Relaxed structures from a DFT study of Li on W's site at the coherent twin boundary on (112) in W (Im-3m)

They can include metastable forms and reference structures, such as a clean host or a free molecule. Learned potentials proposed many of the starting structures, and made any amorphous part.

A guest at one site (LiW167), relaxed in r2SCAN with the slip held:
168
Lattice="0 -8.9631 0 8.2331 4.4815 0 0 0 36.4246" pbc="T T T"
W 0.913 -6.722 1.217
W 3.661 -6.722 1.218
W 0.915 -2.241 1.218
W 3.657 -2.241 1.218
W 6.404 -2.241 1.22
W 6.404 2.241 1.218
W 0.005 -4.481 2.514
W 2.748 -4.481 2.51
W 5.492 -4.479 2.511
W 0.005 0 2.514
W 2.748 0 2.51
W 5.492 -0.003 2.511
W 1.839 -6.722 3.807
W 1.834 -2.241 3.812
W 4.579 -2.241 3.81
W 7.324 -2.241 3.807
W 4.578 2.241 3.813
W 7.321 2.241 3.805
W 0.924 -4.479 5.09
W 3.671 -4.485 5.092
W 6.414 -4.481 5.095
W 0.924 -0.002 5.09
W 3.671 0.003 5.092
W 6.414 -0.001 5.095
W 0.008 -6.722 6.389
W 2.724 -6.722 6.406
W 2.737 -2.241 6.398
W 5.483 -2.241 6.392
W 5.494 2.241 6.396
W 8.227 2.241 6.392
W 1.837 -4.482 7.665
W 4.578 -4.486 7.652
W 7.337 -4.462 7.673
W 1.837 0 7.665
W 4.578 0.004 7.652
W 7.337 -0.019 7.673
Li 0.855 -6.722 9.022
W 3.645 -6.722 9.022
W 0.896 -2.241 9.022
W 3.681 -2.241 9.022
W 6.355 -2.241 9.022
W 6.389 2.241 9.022
W 1.837 -4.482 10.38
W 4.578 -4.486 10.393
W 7.337 -4.462 10.372
W 1.837 0 10.38
W 4.578 0.004 10.393
W 7.337 -0.019 10.372
W 2.724 -6.722 11.639
W 2.737 -2.241 11.646
W 5.494 2.241 11.648
W 0.008 -6.722 11.655
W 5.483 -2.241 11.652
W 8.227 2.241 11.653
W 6.414 -4.481 12.95
W 6.414 -0.001 12.95
W 0.924 -4.479 12.954
W 3.671 -4.485 12.952
W 0.924 -0.002 12.954
W 3.671 0.003 12.952
W 1.839 -6.722 14.238
W 1.834 -2.241 14.232
W 4.579 -2.241 14.234
W 7.324 -2.241 14.237
W 4.578 2.241 14.231
W 7.321 2.241 14.239
W 0.005 -4.481 15.53
W 2.748 -4.481 15.534
W 5.492 -4.479 15.534
W 0.005 0 15.53
W 2.748 0 15.534
W 5.492 -0.003 15.534
W 0.913 -6.722 16.827
W 3.661 -6.722 16.827
W 0.915 -2.241 16.826
W 3.657 -2.241 16.827
W 6.404 -2.241 16.825
W 6.404 2.241 16.827
W 1.828 -4.482 18.122
W 4.574 -4.481 18.123
W 7.317 -4.482 18.124
W 1.828 0 18.122
W 4.574 -0.001 18.123
W 7.317 0.001 18.124
W 2.742 -6.722 19.418
W 2.741 -2.241 19.418
W 5.485 -2.241 19.418
W 8.23 -2.241 19.418
W 5.485 2.241 19.42
W 8.231 2.241 19.418
W 0.91 -4.481 20.715
W 3.654 -4.482 20.715
W 6.399 -4.482 20.715
W 0.91 0 20.715
W 3.654 0 20.715
W 6.399 0.001 20.715
W 1.822 -6.722 22.011
W 1.822 -2.241 22.011
W 4.567 -2.241 22.011
W 7.311 -2.241 22.012
W 4.567 2.241 22.011
W 7.311 2.241 22.011
W 2.734 -4.482 23.299
W 5.478 -4.482 23.299
W 8.223 -4.481 23.299
W 2.734 0 23.299
W 5.478 0 23.299
W 8.223 0 23.299
W 0.918 -6.722 24.599
W 3.662 -6.722 24.6
W 0.918 -2.241 24.599
W 3.662 -2.241 24.599
W 6.407 -2.241 24.599
W 6.407 2.241 24.599
W 1.827 -4.481 25.864
W 4.572 -4.482 25.863
W 7.316 -4.482 25.864
W 1.827 0 25.864
W 4.572 0 25.863
W 7.316 0 25.864
W 0.021 -6.722 27.235
W 2.768 -6.722 27.235
W 0.022 -2.241 27.235
W 2.767 -2.241 27.235
W 5.512 -2.241 27.235
W 5.511 2.241 27.235
W 1.827 -4.481 28.605
W 4.572 -4.482 28.606
W 7.316 -4.482 28.606
W 1.827 0 28.605
W 4.572 0 28.606
W 7.316 0 28.606
W 0.918 -6.722 29.87
W 3.662 -6.722 29.87
W 0.918 -2.241 29.87
W 3.662 -2.241 29.87
W 6.407 -2.241 29.87
W 6.407 2.241 29.87
W 2.734 -4.482 31.171
W 5.478 -4.482 31.17
W 8.223 -4.481 31.17
W 2.734 0 31.171
W 5.478 0 31.17
W 8.223 0 31.17
W 1.822 -6.722 32.458
W 1.822 -2.241 32.458
W 4.567 -2.241 32.459
W 7.311 -2.241 32.458
W 4.567 2.241 32.458
W 7.311 2.241 32.458
W 0.91 -4.481 33.754
W 3.654 -4.482 33.755
W 6.399 -4.482 33.755
W 0.91 0 33.754
W 3.654 0 33.755
W 6.399 0.001 33.755
W 5.485 2.241 35.05
W 2.742 -6.722 35.051
W 2.741 -2.241 35.051
W 5.485 -2.241 35.052
W 8.23 -2.241 35.052
W 8.231 2.241 35.051
W 1.828 -4.482 36.347
W 4.574 -4.481 36.346
W 7.317 -4.482 36.345
W 1.828 0 36.347
W 4.574 -0.001 36.346
W 7.317 0.001 36.345

A guest at one site (LiW167), relaxed in r2SCAN with the slip held:
168
Lattice="0 -8.9631 0 8.2331 4.4815 0 0 0 36.4246" pbc="T T T"
W 0.916 -6.721 1.223
W 3.66 -6.723 1.222
W 0.916 -2.242 1.223
W 3.66 -2.24 1.222
W 6.406 -2.244 1.22
W 6.406 2.244 1.22
W 0 -4.482 2.514
W 2.747 -4.482 2.521
W 5.492 -4.482 2.518
W 0.007 0 2.522
W 2.749 0 2.512
W 5.486 0 2.523
W 1.839 -6.72 3.812
W 1.839 -2.243 3.812
W 4.585 -2.235 3.81
W 7.324 -2.238 3.809
W 4.585 2.235 3.81
W 7.324 2.238 3.809
W 0.916 -4.482 5.097
W 3.673 -4.482 5.098
W 6.412 -4.482 5.1
W 0.922 0 5.088
W 3.642 0 5.133
W 6.425 0 5.101
W 0.017 -6.754 6.408
W 2.749 -6.714 6.396
W 0.017 -2.209 6.408
W 2.749 -2.249 6.396
W 5.492 -2.238 6.389
W 5.492 2.238 6.389
W 1.839 -4.482 7.638
Li 1.866 0 7.616
W 4.606 -4.482 7.667
W 7.324 -4.482 7.659
W 4.606 0 7.654
W 7.325 0 7.662
W 0.895 -6.712 9.032
W 3.64 -6.733 8.993
W 0.895 -2.251 9.032
W 3.64 -2.23 8.993
W 6.397 -2.243 9.03
W 6.397 2.243 9.03
W 1.827 0 10.315
W 1.832 -4.482 10.379
W 4.565 -4.482 10.387
W 7.329 -4.482 10.387
W 4.573 0 10.381
W 7.32 0 10.393
W 2.739 -6.727 11.649
W 2.739 -2.236 11.649
W 8.231 -2.239 11.644
W 8.231 2.239 11.644
W 5.483 -2.242 11.651
W 5.483 2.242 11.651
W 0.923 -4.482 12.947
W 3.662 -4.482 12.943
W 6.41 -4.482 12.949
W 0.923 0 12.927
W 3.663 0 12.933
W 6.412 0 12.95
W 1.836 -6.723 14.231
W 1.836 -2.24 14.231
W 4.579 -2.24 14.235
W 7.325 -2.242 14.234
W 4.579 2.24 14.235
W 7.325 2.242 14.234
W 0.004 -4.482 15.531
W 2.747 -4.482 15.528
W 5.49 -4.482 15.53
W 0.005 0 15.529
W 2.745 0 15.527
W 5.49 0 15.528
W 0.916 -6.722 16.825
W 3.66 -6.723 16.825
W 0.916 -2.241 16.825
W 3.66 -2.24 16.825
W 6.406 -2.241 16.826
W 6.406 2.241 16.826
W 1.831 -4.482 18.122
W 4.574 -4.482 18.12
W 7.319 -4.482 18.12
W 1.831 0 18.12
W 4.575 0 18.121
W 7.318 0 18.121
W 0 -6.722 19.417
W 2.745 -6.723 19.417
W 0 -2.241 19.417
W 2.745 -2.24 19.417
W 5.489 -2.241 19.418
W 5.489 2.241 19.418
W 0.913 -4.482 20.713
W 3.657 -4.482 20.714
W 6.401 -4.482 20.714
W 0.913 0 20.714
W 3.657 0 20.714
W 6.402 0 20.714
W 1.825 -6.722 22.011
W 1.825 -2.241 22.011
W 4.569 -2.241 22.011
W 7.314 -2.24 22.011
W 4.569 2.241 22.011
W 7.314 2.24 22.011
W 2.736 -4.482 23.298
W 5.481 -4.482 23.298
W 8.225 -4.482 23.299
W 2.736 0 23.298
W 5.481 0 23.299
W 8.225 0 23.299
W 0.919 -6.722 24.6
W 3.663 -6.723 24.599
W 0.919 -2.241 24.6
W 3.663 -2.241 24.599
W 6.407 -2.241 24.599
W 6.407 2.241 24.599
W 1.828 -4.482 25.866
W 4.572 -4.482 25.864
W 7.315 -4.482 25.864
W 1.827 0 25.865
W 4.572 0 25.865
W 7.316 0 25.865
W 0.015 -6.723 27.236
W 2.759 -6.722 27.236
W 0.015 -2.241 27.236
W 2.759 -2.241 27.236
W 5.505 -2.24 27.237
W 5.505 2.24 27.237
W 1.82 -4.482 28.609
W 4.565 -4.482 28.607
W 7.31 -4.482 28.607
W 1.821 0 28.608
W 4.565 0 28.607
W 7.31 0 28.609
W 0.913 -6.722 29.873
W 3.657 -6.722 29.872
W 0.913 -2.241 29.873
W 3.657 -2.241 29.872
W 6.401 -2.24 29.872
W 6.401 2.24 29.872
W 2.73 -4.482 31.173
W 5.475 -4.482 31.173
W 8.219 -4.482 31.174
W 2.73 0 31.174
W 5.474 0 31.173
W 8.219 0 31.174
W 1.819 -6.722 32.461
W 1.819 -2.241 32.461
W 4.564 -2.241 32.461
W 7.309 -2.24 32.461
W 4.564 2.241 32.461
W 7.309 2.24 32.461
W 0.908 -4.482 33.759
W 3.652 -4.482 33.758
W 6.397 -4.482 33.76
W 0.909 0 33.759
W 3.652 0 33.759
W 6.397 0 33.758
W 2.741 -6.723 35.055
W 2.741 -2.24 35.055
W 5.485 -2.242 35.054
W 8.229 -2.24 35.053
W 5.485 2.242 35.054
W 8.229 2.24 35.053
W 1.828 -4.482 36.351
W 4.57 -4.482 36.352
W 7.316 -4.482 36.352
W 1.827 0 36.353
W 4.574 0 36.351
W 7.315 0 36.351

A guest at one site (LiW167), relaxed in r2SCAN with the slip held:
168
Lattice="0 -8.9631 0 8.2331 4.4815 0 0 0 36.4246" pbc="T T T"
W 0.921 -6.722 1.213
W 3.656 -6.722 1.221
W 0.917 -2.241 1.221
W 3.661 -2.241 1.221
W 6.409 -2.241 1.227
W 6.404 2.241 1.216
W 0.005 -4.479 2.511
W 2.751 -4.485 2.507
W 5.488 -4.485 2.508
W 0.005 -0.002 2.511
W 2.751 0.004 2.507
W 5.488 0.004 2.508
W 1.815 -6.722 3.829
W 1.834 -2.241 3.808
W 4.575 -2.241 3.81
W 7.319 -2.241 3.794
W 4.59 2.241 3.81
W 7.313 2.241 3.804
W 0.924 -4.467 5.085
W 3.663 -4.486 5.088
W 6.428 -4.454 5.106
W 0.924 -0.014 5.085
W 3.663 0.005 5.088
W 6.428 -0.027 5.106
Li 0.001 -6.722 6.377
W 2.75 -6.722 6.38
W 2.742 -2.241 6.398
W 5.467 -2.241 6.387
W 5.477 2.241 6.388
W 8.222 2.241 6.385
W 1.804 -4.508 7.628
W 1.804 0.026 7.628
W 4.577 -4.479 7.654
W 7.311 -4.484 7.663
W 4.577 -0.002 7.654
W 7.311 0.002 7.663
W 0.908 -6.722 9.008
W 3.648 -6.722 9.016
W 0.904 -2.241 9.017
W 3.635 -2.241 9.015
W 6.394 -2.241 8.999
W 6.392 2.241 9.015
W 1.842 -4.486 10.38
W 4.585 -4.482 10.389
W 7.332 -4.484 10.388
W 1.842 0.005 10.38
W 4.585 0 10.389
W 7.332 0.003 10.388
W 2.745 -6.722 11.65
W 0.003 -2.241 11.646
W 5.492 -2.241 11.65
W 8.23 -2.241 11.642
W 2.744 -2.241 11.651
W 5.49 2.241 11.654
W 0.928 -4.483 12.949
W 3.672 -4.48 12.948
W 6.418 -4.481 12.95
W 0.928 0.001 12.949
W 3.672 -0.001 12.948
W 6.418 -0.001 12.95
W 1.837 -6.722 14.235
W 1.837 -2.241 14.236
W 4.582 -2.241 14.236
W 7.327 -2.241 14.236
W 4.581 2.241 14.238
W 7.327 2.241 14.237
W 0.005 -4.482 15.534
W 2.749 -4.48 15.534
W 5.493 -4.481 15.533
W 0.005 0 15.534
W 2.749 -0.001 15.534
W 5.493 0 15.533
W 0.916 -6.722 16.829
W 3.661 -6.722 16.829
W 0.916 -2.241 16.829
W 3.66 -2.241 16.828
W 6.404 -2.241 16.829
W 6.405 2.241 16.829
W 1.829 -4.482 18.125
W 4.574 -4.482 18.125
W 7.317 -4.481 18.124
W 1.829 0 18.125
W 4.574 0 18.125
W 7.317 0 18.124
W 2.741 -6.722 19.42
W 2.742 -2.241 19.42
W 5.486 -2.241 19.421
W 8.23 -2.241 19.42
W 5.486 2.241 19.42
W 8.23 2.241 19.421
W 0.909 -4.481 20.716
W 3.653 -4.482 20.716
W 6.398 -4.482 20.717
W 0.909 0 20.716
W 3.653 0 20.716
W 6.398 0 20.717
W 1.821 -6.722 22.013
W 1.821 -2.241 22.013
W 4.565 -2.241 22.013
W 7.31 -2.241 22.013
W 4.565 2.241 22.013
W 7.309 2.241 22.013
W 2.732 -4.482 23.3
W 5.476 -4.481 23.3
W 8.22 -4.482 23.3
W 2.732 0 23.3
W 5.476 0 23.3
W 8.22 0 23.3
W 0.913 -6.722 24.601
W 3.658 -6.722 24.601
W 0.913 -2.241 24.601
W 3.658 -2.241 24.601
W 6.402 -2.241 24.601
W 6.402 2.241 24.601
W 1.821 -4.481 25.866
W 4.565 -4.482 25.866
W 7.31 -4.481 25.866
W 1.821 0 25.866
W 4.565 0 25.866
W 7.31 0 25.866
W 0.012 -6.722 27.236
W 2.757 -6.722 27.237
W 0.013 -2.241 27.238
W 2.757 -2.241 27.237
W 5.502 -2.241 27.238
W 5.501 2.241 27.238
W 1.826 -4.482 28.607
W 4.572 -4.482 28.607
W 7.315 -4.482 28.608
W 1.826 0 28.607
W 4.572 0 28.607
W 7.315 0 28.608
W 0.919 -6.722 29.873
W 3.662 -6.722 29.873
W 0.919 -2.241 29.872
W 3.663 -2.241 29.873
W 6.407 -2.241 29.872
W 6.407 2.241 29.872
W 2.738 -4.482 31.173
W 5.482 -4.482 31.172
W 8.226 -4.482 31.172
W 2.738 0 31.173
W 5.482 0.001 31.172
W 8.226 0 31.172
W 1.825 -6.722 32.46
W 1.825 -2.241 32.46
W 4.571 -2.241 32.462
W 7.315 -2.241 32.461
W 4.571 2.241 32.46
W 7.315 2.241 32.46
W 0.916 -4.482 33.757
W 3.66 -4.481 33.757
W 6.404 -4.483 33.756
W 0.916 0 33.757
W 3.66 -0.001 33.757
W 6.404 0.001 33.756
W 0 -6.722 35.056
W 2.749 -6.722 35.054
W 0.003 -2.241 35.053
W 2.745 -2.241 35.054
W 5.491 -2.241 35.055
W 5.491 2.241 35.054
W 1.834 -4.482 36.347
W 4.58 -4.478 36.347
W 7.323 -4.482 36.349
W 1.834 0 36.347
W 4.58 -0.004 36.347
W 7.323 0 36.349

A guest at one site (LiW167), relaxed in r2SCAN with the slip held:
168
Lattice="0 -8.9631 0 8.2331 4.4815 0 0 0 36.4246" pbc="T T T"
Li 0.917 -6.722 1.212
W 3.672 -6.722 1.21
W 0.917 -2.241 1.212
W 3.675 -2.241 1.219
W 6.396 -2.241 1.213
W 6.391 2.241 1.202
W 0 -4.466 2.505
W 2.73 -4.507 2.489
W 5.499 -4.479 2.506
W 0 -0.015 2.505
W 2.73 0.026 2.489
W 5.499 -0.002 2.506
W 1.838 -6.722 3.805
W 1.846 -2.241 3.799
W 4.571 -2.241 3.794
W 7.347 -2.241 3.769
W 4.583 2.241 3.795
W 7.327 2.241 3.791
W 0.924 -4.48 5.08
W 3.672 -4.478 5.084
W 6.411 -4.478 5.086
W 0.924 -0.001 5.08
W 3.672 -0.004 5.084
W 6.411 -0.004 5.086
W 2.737 -6.722 6.374
W 2.743 -2.241 6.381
W 5.493 -2.241 6.375
W 8.226 -2.241 6.385
W 5.486 2.241 6.375
W 8.232 2.241 6.375
W 1.833 -4.481 7.641
W 4.574 -4.485 7.645
W 7.321 -4.483 7.646
W 1.833 -0.001 7.641
W 4.574 0.003 7.645
W 7.321 0.001 7.646
W 0.903 -6.722 9.014
W 3.647 -6.722 9.007
W 0.905 -2.241 9.016
W 3.647 -2.241 9.015
W 6.39 -2.241 9.013
W 6.393 2.241 9.013
W 1.838 -4.481 10.387
W 4.584 -4.481 10.387
W 7.326 -4.481 10.387
W 1.838 0 10.387
W 4.584 0 10.387
W 7.326 -0.001 10.387
W 2.745 -6.722 11.649
W -0.001 -2.241 11.65
W 5.488 2.241 11.649
W 0 -6.722 11.651
W 2.744 -2.241 11.65
W 5.488 -2.241 11.651
W 0.927 -4.482 12.951
W 3.671 -4.482 12.952
W 6.415 -4.481 12.952
W 0.927 0 12.951
W 3.671 0 12.952
W 6.415 0 12.952
W 1.837 -6.722 14.239
W 1.837 -2.241 14.239
W 4.581 -2.241 14.239
W 7.325 -2.241 14.239
W 4.581 2.241 14.239
W 7.325 2.241 14.239
W 0.004 -4.482 15.536
W 2.748 -4.482 15.536
W 5.493 -4.482 15.536
W 0.004 0 15.536
W 2.748 0 15.536
W 5.493 0 15.536
W 0.916 -6.722 16.831
W 3.66 -6.722 16.831
W 0.916 -2.241 16.831
W 3.66 -2.241 16.832
W 6.405 -2.241 16.831
W 6.405 2.241 16.831
W 1.83 -4.482 18.127
W 4.574 -4.482 18.127
W 7.318 -4.481 18.127
W 1.83 0 18.127
W 4.574 0 18.127
W 7.318 0 18.127
W 2.742 -6.722 19.423
W 2.743 -2.241 19.423
W 5.487 -2.241 19.423
W 8.231 -2.241 19.423
W 5.487 2.241 19.423
W 8.231 2.241 19.423
W 0.91 -4.481 20.719
W 3.655 -4.481 20.719
W 6.399 -4.482 20.719
W 0.91 0 20.719
W 3.655 0 20.719
W 6.399 0 20.719
W 1.822 -6.722 22.016
W 1.822 -2.241 22.016
W 4.566 -2.241 22.016
W 7.311 -2.241 22.016
W 4.566 2.241 22.016
W 7.311 2.241 22.016
W 2.733 -4.482 23.303
W 5.477 -4.482 23.303
W 8.222 -4.481 23.303
W 2.733 0 23.303
W 5.477 0 23.303
W 8.222 0 23.303
W 0.914 -6.722 24.605
W 3.659 -6.722 24.603
W 0.914 -2.241 24.604
W 3.659 -2.241 24.604
W 6.404 -2.241 24.604
W 6.404 2.241 24.604
W 1.822 -4.482 25.869
W 4.567 -4.482 25.868
W 7.311 -4.482 25.869
W 1.822 0.001 25.869
W 4.567 0 25.868
W 7.311 0 25.869
W 0.012 -6.722 27.243
W 2.756 -6.722 27.24
W 0.011 -2.241 27.24
W 2.756 -2.241 27.241
W 5.502 -2.241 27.242
W 5.499 2.241 27.239
W 1.824 -4.481 28.612
W 4.569 -4.481 28.61
W 7.314 -4.483 28.61
W 1.824 -0.001 28.612
W 4.569 -0.001 28.61
W 7.314 0.002 28.61
W 0.914 -6.722 29.878
W 3.663 -6.722 29.876
W 0.917 -2.241 29.877
W 3.659 -2.241 29.877
W 6.404 -2.241 29.879
W 6.405 2.241 29.878
W 2.736 -4.482 31.176
W 5.481 -4.477 31.175
W 8.225 -4.481 31.179
W 2.736 0 31.176
W 5.481 -0.004 31.175
W 8.225 0 31.179
W 1.827 -6.722 32.459
W 1.823 -2.241 32.467
W 4.567 -2.241 32.468
W 7.316 -2.241 32.472
W 4.562 2.241 32.469
W 7.311 2.241 32.462
W 0.913 -4.479 33.76
W 3.659 -4.486 33.755
W 6.397 -4.486 33.757
W 0.913 -0.003 33.76
W 3.659 0.004 33.755
W 6.397 0.004 33.757
W 8.23 -2.241 35.043
W 2.719 -6.722 35.082
W 2.741 -2.241 35.058
W 5.483 -2.241 35.054
W 5.499 2.241 35.055
W 8.223 2.241 35.05
W 1.834 -4.468 36.341
W 4.569 -4.484 36.34
W 1.834 -0.014 36.341
W 4.569 0.002 36.34
W 7.338 -4.454 36.359
W 7.338 -0.028 36.359

A guest at one site (LiW167), relaxed in r2SCAN with the slip held:
168
Lattice="0 -8.9631 0 8.2331 4.4815 0 0 0 36.4246" pbc="T T T"
W 0.911 -6.707 1.21
W 3.641 -6.749 1.193
W 0.911 -2.256 1.21
W 3.641 -2.214 1.193
W 6.411 -2.243 1.211
W 6.411 2.243 1.211
W 0.007 -4.482 2.495
W 2.757 -4.482 2.501
W 5.483 -4.482 2.498
W 0.026 0 2.471
W 2.747 0 2.509
W 5.496 0 2.497
W 1.835 -6.721 3.794
W 1.835 -2.242 3.794
W 4.583 -2.244 3.797
W 7.321 -2.244 3.799
W 4.583 2.244 3.797
W 7.321 2.244 3.799
W 0.926 -4.482 5.076
W 3.671 -4.482 5.082
W 6.42 -4.482 5.076
W 0.92 0 5.084
W 3.669 0 5.071
W 6.414 0 5.076
W 2.741 -6.723 6.378
W 2.741 -2.24 6.378
W 5.485 -2.237 6.383
W 8.23 -2.241 6.381
W 5.485 2.237 6.383
W 8.23 2.241 6.381
W 1.836 -4.482 7.644
W 4.579 -4.482 7.643
W 7.321 -4.482 7.645
W 1.837 0 7.638
W 4.578 0 7.643
W 7.326 0 7.644
W 0.904 -6.723 9.015
W 3.649 -6.722 9.017
W 0.904 -2.24 9.015
W 3.649 -2.241 9.017
W 6.392 -2.24 9.015
W 6.392 2.24 9.015
W 1.838 -4.482 10.388
W 4.583 -4.482 10.387
W 7.327 -4.482 10.388
W 1.839 0 10.386
W 4.584 0 10.387
W 7.328 0 10.387
W 0.001 -6.722 11.651
W 2.745 -6.723 11.651
W 0.001 -2.241 11.651
W 2.745 -2.241 11.651
W 5.49 -2.241 11.652
W 5.49 2.241 11.652
W 0.928 -4.482 12.953
W 3.672 -4.482 12.953
W 6.416 -4.482 12.953
W 0.927 0 12.953
W 3.672 0 12.953
W 6.416 0 12.953
W 1.837 -6.722 14.24
W 1.837 -2.241 14.24
W 4.582 -2.241 14.24
W 7.326 -2.241 14.24
W 4.582 2.241 14.24
W 7.326 2.241 14.24
W 0.005 -4.482 15.537
W 2.749 -4.482 15.537
W 5.493 -4.482 15.537
W 0.005 0 15.537
W 2.749 0 15.537
W 5.493 0 15.537
W 0.917 -6.722 16.833
W 3.661 -6.722 16.833
W 0.917 -2.241 16.833
W 3.661 -2.241 16.833
W 6.405 -2.241 16.833
W 6.405 2.241 16.833
W 1.83 -4.482 18.128
W 4.574 -4.482 18.128
W 7.318 -4.482 18.129
W 1.83 0 18.128
W 4.574 0 18.128
W 7.318 0 18.129
W 2.743 -6.722 19.424
W 2.743 -2.241 19.424
W 5.487 -2.241 19.424
W 8.231 -2.241 19.424
W 5.487 2.241 19.424
W 8.231 2.241 19.424
W 0.91 -4.482 20.719
W 3.654 -4.482 20.72
W 6.399 -4.482 20.72
W 0.91 0 20.72
W 3.654 0 20.72
W 6.399 0 20.72
W 1.822 -6.722 22.017
W 1.822 -2.241 22.017
W 4.566 -2.241 22.017
W 7.31 -2.241 22.017
W 4.566 2.241 22.017
W 7.31 2.241 22.017
W 2.731 -4.482 23.304
W 5.476 -4.482 23.304
W 8.22 -4.482 23.304
W 2.732 0 23.304
W 5.476 0 23.304
W 8.221 0 23.304
W 0.914 -6.723 24.606
W 3.658 -6.722 24.606
W 0.914 -2.241 24.606
W 3.658 -2.241 24.606
W 6.402 -2.24 24.605
W 6.402 2.24 24.605
W 1.821 -4.482 25.869
W 4.564 -4.482 25.87
W 7.308 -4.482 25.87
W 1.82 0 25.871
W 4.565 0 25.869
W 7.309 0 25.87
W 0.011 -6.722 27.24
W 2.755 -6.723 27.242
W 0.011 -2.241 27.24
W 2.755 -2.24 27.242
W 5.5 -2.242 27.242
W 5.5 2.242 27.242
W 1.823 -4.482 28.613
W 4.566 -4.482 28.613
W 7.315 -4.482 28.614
W 1.822 0 28.619
W 4.571 0 28.612
W 7.313 0 28.614
W 0.918 -6.723 29.879
W 3.662 -6.722 29.876
W 0.918 -2.24 29.879
W 3.662 -2.241 29.876
W 6.407 -2.244 29.874
W 6.407 2.244 29.874
W 2.733 -4.482 31.181
W 5.478 -4.482 31.181
W 8.224 -4.482 31.186
W 2.739 0 31.173
W 5.473 0 31.181
W 8.221 0 31.175
W 1.824 -6.721 32.463
W 1.824 -2.242 32.463
W 4.571 -2.237 32.458
W 7.309 -2.237 32.46
W 4.571 2.237 32.458
W 7.309 2.237 32.46
W 0.912 0 33.748
W 0.902 -4.482 33.756
W 3.652 -4.482 33.762
W 6.396 -4.482 33.76
W 3.633 0 33.786
W 6.409 0 33.759
W 2.748 -6.707 35.047
W 2.748 -2.256 35.047
W 5.482 -2.239 35.046
W 5.482 2.239 35.046
W 0.018 -6.749 35.064
W 0.018 -2.214 35.064
W 1.83 -4.482 36.341
W 4.588 -4.482 36.348
W 7.308 -4.482 36.342
Li 1.83 0 36.341
W 4.584 0 36.339
W 7.305 0 36.333
